Relaxed surfaces of In2BiTe (P-3m1)

Miller indices refer to the conventional cell with roughly a = 4.5 Å, c = 16.4 Å. A slab's termination, or an adsorbate's site, needn't be the most stable one. Unless it was free, the lattice is the bulk crystal's, which may come from another functional.

A (0001) slab (2 Bi, 4 In and 2 Te atoms), relaxed in RPBE:
8
Lattice="4.5716 0 0 -2.2858 3.9591 0 0 0 27.8415" pbc="T T F"
Te 0 2.639 6.989
In 2.286 1.32 8.295
Bi 2.286 1.32 11.239
In 0 0 12.48
In 0 0 15.361
Bi 0 2.639 16.603
In 0 2.639 19.547
Te 2.286 1.32 20.853

A (0001) slab with CO added as an adsorbate (6 Bi, 1 C, 12 In, 1 O and 6 Te atoms), relaxed in RPBE with the first 18 atoms held:
26
Lattice="0 7.9182 0 -6.8574 3.9591 0 0 0 27.8415" pbc="T T F"
Te -4.572 2.639 5.739
Te 0 2.639 5.739
Te -2.286 6.599 5.739
In -2.286 1.32 7.045
In -4.572 5.279 7.045
In 0 5.279 7.045
Bi -2.286 1.32 9.989
Bi -4.572 5.279 9.989
Bi 0 5.279 9.989
In 0 0 11.23
In -2.286 3.959 11.23
In -4.572 7.918 11.23
In 0 0 14.111
In -2.286 3.959 14.111
In -4.572 7.918 14.111
Bi -4.572 2.639 15.353
Bi 0 2.639 15.353
Bi -2.286 6.599 15.353
In -0.001 2.638 18.297
In -2.285 6.597 18.297
In -4.572 10.554 18.297
Te -4.572 5.276 19.599
Te 0 5.277 19.603
Te -2.286 9.236 19.603
O -4.572 6.817 23.951
C -4.572 5.864 24.576

A (0001) slab with CO2H added as an adsorbate (6 Bi, 1 C, 1 H, 12 In, 2 O and 6 Te atoms), relaxed in RPBE with the first 18 atoms held:
28
Lattice="0 7.9182 0 -6.8574 3.9591 0 0 0 27.8415" pbc="T T F"
Te -4.572 2.639 5.739
Te 0 2.639 5.739
Te -2.286 6.599 5.739
In -2.286 1.32 7.045
In -4.572 5.279 7.045
In 0 5.279 7.045
Bi -2.286 1.32 9.989
Bi -4.572 5.279 9.989
Bi 0 5.279 9.989
In 0 0 11.23
In -2.286 3.959 11.23
In -4.572 7.918 11.23
In 0 0 14.111
In -2.286 3.959 14.111
In -4.572 7.918 14.111
Bi -4.572 2.639 15.353
Bi 0 2.639 15.353
Bi -2.286 6.599 15.353
In -4.561 2.638 18.3
In -2.28 6.604 18.3
Te -4.361 5.156 19.762
Te -2.511 9.105 19.792
Te -6.857 9.477 19.76
In -0.011 2.63 20.239
C -0.028 2.627 22.54
O -5.774 7.226 23.019
O -0.882 2.14 23.248
H -5.826 7.202 24.002

A (0001) slab with CO2H added as an adsorbate (6 Bi, 1 C, 1 H, 12 In, 2 O and 6 Te atoms), relaxed in RPBE with the first 18 atoms held:
28
Lattice="0 7.9182 0 -6.8574 3.9591 0 0 0 27.8415" pbc="T T F"
Te -4.572 2.639 5.739
Te 0 2.639 5.739
Te -2.286 6.599 5.739
In -2.286 1.32 7.045
In -4.572 5.279 7.045
In 0 5.279 7.045
Bi -2.286 1.32 9.989
Bi -4.572 5.279 9.989
Bi 0 5.279 9.989
In 0 0 11.23
In -2.286 3.959 11.23
In -4.572 7.918 11.23
In 0 0 14.111
In -2.286 3.959 14.111
In -4.572 7.918 14.111
Bi -4.572 2.639 15.353
Bi 0 2.639 15.353
Bi -2.286 6.599 15.353
In -2.339 6.332 18.311
In -6.648 6.746 18.283
In -4.889 10.721 18.37
Te -2.258 1.326 19.319
Te -0.167 5.185 19.882
Te -4.616 5.4 19.864
H -1.442 3.049 21.512
C -2.053 1.219 21.597
O -1.634 2.354 22.18
O -2.329 8.133 22.187

A (0001) slab (6 Bi, 12 In and 6 Te atoms), relaxed in RPBE with the first 18 atoms held:
24
Lattice="0 7.9182 0 -6.8574 3.9591 0 0 0 27.8415" pbc="T T F"
Te -4.572 2.639 5.739
Te 0 2.639 5.739
Te -2.286 6.599 5.739
In -2.286 1.32 7.045
In -4.572 5.279 7.045
In 0 5.279 7.045
Bi -2.286 1.32 9.989
Bi -4.572 5.279 9.989
Bi 0 5.279 9.989
In 0 0 11.23
In -2.286 3.959 11.23
In -4.572 7.918 11.23
In 0 0 14.111
In -2.286 3.959 14.111
In -4.572 7.918 14.111
Bi -4.572 2.639 15.353
Bi 0 2.639 15.353
Bi -2.286 6.599 15.353
In -4.572 2.639 18.298
In 0 2.639 18.299
In -2.286 6.598 18.298
Te -2.286 1.32 19.603
Te -4.572 5.279 19.603
Te 0 5.278 19.603
